Relaxed surfaces of Ba2ZnTeO6 (R-3m)

Miller indices refer to the conventional cell with roughly a = 5.9 Å, c = 28.9 Å. A slab's termination, or an adsorbate's site, needn't be the most stable one. Unless it was free, the lattice is the bulk crystal's, which may come from another functional.

A (01-12) slab (12 Ba, 36 O, 6 Te and 6 Zn atoms), relaxed in r2SCAN with the first 20 atoms held:
60
Lattice="5.8355 0 0 0 10.1475 0 0 0 29.5053" pbc="T T F"
Ba 2.918 5.94 12.667
O 0 6.253 12.9
Ba 0 3.337 13.537
O 1.578 0.885 13.639
O 4.258 0.885 13.639
O 2.918 3.322 13.677
Zn 2.918 9.245 13.83
O 1.359 8.112 14.385
O 4.477 8.112 14.385
Te 2.918 1.718 14.753
Te 0 6.792 14.753
O 1.359 5.472 15.12
O 4.477 5.472 15.12
Zn 2.918 4.339 15.675
O 2.918 0.114 15.828
O 1.578 2.551 15.866
O 4.258 2.551 15.866
Ba 0 0.099 15.969
O 0 7.33 16.606
Ba 2.918 7.643 16.838
O 2.918 7.646 8.205
Ba 0 7.712 8.256
O 1.344 2.566 8.901
O 4.491 2.566 8.901
Ba 2.918 4.919 8.874
O 0 5.111 8.871
Zn 0 0.876 9.223
O 1.454 9.669 9.495
O 4.381 9.669 9.495
Te 0 3.448 9.912
Te 2.918 8.454 9.939
O 1.551 7.172 10.478
O 4.284 7.172 10.478
Zn 0 6 10.961
O 0 1.849 11.079
Ba 2.918 1.756 11.103
O 1.34 4.283 11.054
O 4.496 4.283 11.054
O 2.918 9.155 11.753
Ba 0 9.323 12.096
Ba 0 4.26 17.409
O 2.918 4.428 17.752
O 0 1.587 18.427
Ba 2.918 1.68 18.402
Zn 0 7.584 18.544
O 1.34 9.301 18.451
O 4.496 9.301 18.451
O 1.551 6.412 19.027
O 4.284 6.412 19.027
Te 2.918 5.13 19.566
Te 0 10.135 19.593
O 1.454 3.915 20.011
O 4.381 3.915 20.011
Zn 0 2.56 20.283
O 1.344 0.87 20.604
O 4.491 0.87 20.604
O 0 8.472 20.634
Ba 2.918 8.665 20.631
Ba 0 5.871 21.249
O 2.918 5.938 21.301

A (02-27) slab (20 Ba, 60 O, 10 Te and 10 Zn atoms), relaxed in r2SCAN with the first 40 atoms held:
100
Lattice="5.8355 0 0 2.9178 22.4842 0 0 0 27.1277" pbc="T T F"
Zn 2.918 7.209 12.011
O 5.836 20.346 12.028
O 1.578 8.996 12.203
O 4.258 8.996 12.203
O 2.918 17.317 12.166
Ba 2.918 20.302 12.161
O 1.359 5.984 12.313
O 4.477 5.984 12.313
Ba 2.918 14.143 12.325
Te 5.836 4.616 12.392
O 1.359 3.248 12.471
O 4.477 3.248 12.471
Ba 5.836 17.573 12.459
O 1.578 0.236 12.581
O 4.258 0.236 12.581
Ba 5.836 11.414 12.623
O 5.836 14.399 12.618
Zn 2.918 2.023 12.773
O 2.918 11.37 12.756
Te 2.918 9.574 13.468
O 2.918 7.779 14.179
Zn 2.918 17.126 14.162
O 5.836 4.749 14.317
Ba 5.836 7.734 14.313
O 4.258 18.913 14.354
O 7.413 18.913 14.354
Ba 5.836 1.575 14.476
Te 5.836 14.533 14.543
O 4.477 15.901 14.464
O 7.195 15.901 14.464
Ba 2.918 5.006 14.611
O 4.477 13.165 14.622
O 7.195 13.165 14.622
O 1.578 10.153 14.733
O 4.258 10.153 14.733
O 2.918 1.832 14.77
Ba 5.836 21.331 14.774
Zn 2.918 11.94 14.925
O 2.918 21.287 14.908
Te 2.918 19.491 15.619
O 4.367 11.672 8.012
O 7.304 11.672 8.012
Ba 2.918 13.859 8.417
Ba 5.836 16.692 8.417
O 2.918 16.751 8.351
O 5.836 14.028 8.531
Te 5.836 12.074 9.087
Ba 2.918 10.334 9.887
O 5.836 10.341 9.959
Zn 5.836 19.795 10.035
O 2.918 7.141 10.072
O 4.381 18.402 10.109
O 7.29 18.402 10.109
O 4.481 21.536 10.097
O 7.19 21.536 10.097
Te 2.918 17.109 10.218
Ba 2.918 4.566 10.378
Ba 5.836 7.695 10.393
O 5.836 4.479 10.472
O 4.525 12.729 10.476
O 7.146 12.729 10.476
O 4.289 15.741 10.461
O 7.382 15.741 10.461
Ba 5.836 1.38 10.557
O 2.918 1.533 10.642
Zn 5.836 14.408 10.613
Te 5.836 22.176 11.26
Zn 5.836 4.645 16.259
O 2.918 17.631 16.29
Ba 5.836 11.279 16.411
Ba 5.836 17.887 16.389
O 1.555 3.414 16.55
O 4.281 3.414 16.55
O 1.339 6.337 16.596
O 4.497 6.337 16.596
O 5.836 14.741 16.557
Ba 2.918 14.898 16.582
Te 2.918 2.019 16.723
O 4.262 20.106 16.826
O 7.409 20.106 16.826
O 1.449 0.743 16.864
O 4.387 0.743 16.864
O 2.918 11.908 16.877
Zn 2.918 21.817 16.913
Ba 2.918 8.712 17.035
O 5.836 8.719 17.041
Te 5.836 6.916 17.891
Zn 5.836 13.783 18.29
Ba 5.836 2.37 18.544
O 2.918 2.388 18.605
O 5.836 5.093 18.58
Ba 2.918 5.181 18.55
Te 2.918 11.97 18.745
O 4.138 13.49 18.813
O 7.533 13.49 18.813
O 1.489 10.688 18.865
O 4.346 10.688 18.865
O 1.339 7.623 19.04
O 4.497 7.623 19.04
Zn 5.836 9.34 19.101

A (11-20) slab (16 Ba, 48 O, 8 Te and 8 Zn atoms), relaxed in r2SCAN with the first 32 atoms held:
80
Lattice="10.1074 0 0 3.3691 9.5719 0 0 0 27.2713" pbc="T T F"
Te 0 0 12.177
O 8.538 1.123 12.177
Ba 3.369 1.496 12.177
Zn 6.738 2.008 12.177
O 5.191 3.63 12.177
Ba 10.107 3.662 12.177
Te 6.738 4.786 12.177
Ba 3.369 5.909 12.177
O 8.286 5.942 12.177
Zn 6.738 7.564 12.177
Ba 10.107 8.076 12.177
O 4.938 8.449 12.177
O 0.785 1.123 13.536
O 7.512 3.63 13.517
O 5.965 5.942 13.517
O 12.692 8.449 13.536
O 5.838 1.123 13.736
O 7.638 8.449 13.736
O 2.458 3.63 13.754
O 11.018 5.942 13.754
Te 5.054 0 15.095
O 3.484 1.123 15.095
Ba 8.423 1.496 15.095
Zn 1.685 2.008 15.095
O 10.245 3.63 15.095
Ba 5.054 3.662 15.095
Te 1.685 4.786 15.095
O 3.232 5.942 15.095
Ba 8.423 5.909 15.095
Zn 11.792 7.564 15.095
Ba 5.054 8.076 15.095
O 9.992 8.449 15.095
O 2.534 3.539 8.038
O 10.942 6.033 8.038
O 5.83 1.289 8.149
O 7.647 8.283 8.149
Te 1.685 4.786 9.179
Te 5.054 0 9.279
Ba 4.875 3.511 9.285
O 10.279 3.533 9.287
O 3.198 6.039 9.287
Ba 8.602 6.061 9.285
Ba 8.269 1.457 9.423
Zn 1.806 2.129 9.371
Zn 11.67 7.443 9.371
Ba 5.208 8.115 9.423
O 3.328 0.933 9.47
O 10.149 8.639 9.47
O 2.489 3.694 10.648
O 10.987 5.878 10.648
O 5.704 1.17 10.748
O 7.773 8.402 10.748
O 0.756 1.09 10.753
O 7.503 3.639 10.788
O 5.974 5.933 10.788
O 12.72 8.482 10.753
O 5.81 1.09 16.518
O 0.65 1.17 16.523
O 2.449 3.639 16.483
O 11.028 5.933 16.483
O 12.826 8.402 16.523
O 7.667 8.482 16.518
O 7.543 3.694 16.624
O 5.933 5.878 16.624
O 8.381 0.933 17.801
Ba 3.215 1.457 17.849
Ba 10.262 8.115 17.849
O 5.095 8.639 17.801
Zn 6.86 2.129 17.9
Zn 6.617 7.443 17.9
Te 0 0 17.993
O 5.225 3.533 17.984
Ba 9.929 3.511 17.987
O 8.251 6.039 17.984
Ba 3.548 6.061 17.987
Te 6.738 4.786 18.092
O 0.776 1.289 19.122
O 12.701 8.283 19.122
O 7.588 3.539 19.233
O 5.888 6.033 19.233

A (01-15) slab (12 Ba, 36 O, 6 Te and 6 Zn atoms), relaxed in r2SCAN with the first 20 atoms held:
60
Lattice="5.8355 0 0 2.9178 12.7501 0 0 0 26.7822" pbc="T T F"
O 4.277 7.446 11.694
O 7.394 7.446 11.694
Zn 5.836 6.188 11.785
Te 2.918 8.808 11.847
Zn 5.836 11.428 11.909
O 4.277 10.169 12
O 7.394 10.169 12
O 1.578 0.407 12.4
O 4.258 0.407 12.4
Ba 5.836 2.72 13.221
O 2.918 2.653 13.346
Ba 2.918 5.459 13.388
Te 2.918 0.763 13.744
O 5.836 5.663 13.721
O 2.918 8.614 13.767
Ba 5.836 8.818 14.1
O 5.836 11.624 14.142
Ba 2.918 11.557 14.266
O 1.578 1.12 15.088
O 4.258 1.12 15.088
O 4.621 10.56 7.853
O 7.05 10.56 7.853
Te 5.836 12.073 8.139
Zn 5.836 1.971 8.243
O 1.477 0.604 8.259
O 4.359 0.604 8.259
Zn 2.918 10.196 8.269
O 1.342 3.662 8.592
O 4.493 3.662 8.592
Ba 2.918 5.907 9.419
O 5.836 6.079 9.451
Te 5.836 4.167 9.842
Ba 5.836 8.831 9.762
O 2.918 8.935 9.829
O 5.836 11.827 9.996
Ba 2.918 2.222 10.396
O 5.836 2.254 10.385
Ba 2.918 12.343 10.549
O 1.345 4.544 11.198
O 4.491 4.544 11.198
O 1.359 4.115 15.447
O 4.476 4.115 15.447
Zn 2.918 2.766 15.691
Te 5.836 5.486 15.651
O 4.454 6.828 15.735
O 7.217 6.828 15.735
Zn 2.918 8.163 15.794
O 4.232 9.834 16.15
O 7.439 9.834 16.15
Ba 5.836 2.119 17.104
O 2.918 12.113 17.05
Ba 5.836 12.122 17.158
O 2.918 2.572 17.579
Ba 2.918 5.249 17.598
O 5.836 5.278 17.555
Te 2.918 10.257 17.627
O 2.918 8.268 17.872
Ba 5.836 8.374 18.018
O 4.393 10.486 18.75
O 7.278 10.486 18.75

A (0001) slab (16 Ba, 48 O, 8 Te and 8 Zn atoms), relaxed in r2SCAN with the first 40 atoms held:
80
Lattice="5.8355 0 0 0 10.1074 0 0 0 34.9438" pbc="T T F"
O 0 1.822 13.538
O 1.34 4.143 13.538
O 4.495 4.143 13.538
O 2.918 6.876 13.538
O 1.578 9.196 13.538
O 4.258 9.196 13.538
Ba 2.918 1.685 13.57
Ba 0 6.738 13.57
Te 0 3.369 14.694
Te 2.918 8.423 14.694
Ba 0 0 15.817
O 1.34 2.595 15.849
O 4.495 2.595 15.849
O 0 4.916 15.849
Ba 2.918 5.054 15.817
O 1.578 7.649 15.849
O 4.258 7.649 15.849
O 2.918 9.97 15.849
Zn 0 3.369 17.472
Zn 2.918 8.423 17.472
Ba 2.918 1.685 17.984
Ba 0 6.738 17.984
O 0 1.569 18.356
O 1.559 4.269 18.356
O 4.277 4.269 18.356
O 2.918 6.623 18.356
O 1.359 9.323 18.356
O 4.477 9.323 18.356
Te 0 0 19.48
Te 2.918 5.054 19.48
O 1.359 0.785 20.603
O 4.477 0.785 20.603
O 2.918 3.484 20.603
O 1.559 5.838 20.603
O 4.277 5.838 20.603
O 0 8.538 20.603
Ba 0 3.369 20.975
Ba 2.918 8.423 20.975
Zn 2.918 1.685 21.487
Zn 0 6.738 21.487
Zn 0 0.05 8.536
O 1.568 1.021 8.53
O 4.267 1.021 8.53
Ba 0 3.562 8.615
Ba 2.918 8.135 8.616
O 0 8.316 8.675
O 1.389 5.961 8.852
O 4.447 5.961 8.852
O 2.918 3.341 8.956
Te 2.918 1.67 9.786
Te 0 6.727 9.861
O 2.918 10.065 10.719
O 1.522 2.286 11.03
O 4.313 2.286 11.03
O 0 5.133 11.025
O 1.337 7.569 11.005
O 4.498 7.569 11.005
Ba 2.918 5.001 11.134
Ba 0 10.088 11.604
Zn 0 3.34 11.923
Zn 2.918 8.383 11.913
O 0 5.195 23.041
Ba 2.918 5.128 23.108
O 1.342 7.522 23.056
O 4.494 7.522 23.056
O 2.918 0.127 23.182
O 1.569 2.463 23.192
O 4.266 2.463 23.192
Ba 0 10.015 23.203
Te 2.918 1.676 24.284
Te 0 6.748 24.302
Ba 0 3.579 25.248
O 1.396 5.909 25.269
O 4.439 5.909 25.269
Ba 2.918 8.198 25.294
O 0 8.349 25.293
O 1.591 0.914 25.558
O 4.245 0.914 25.558
O 2.918 3.195 25.583
Zn 2.918 1.646 26.799
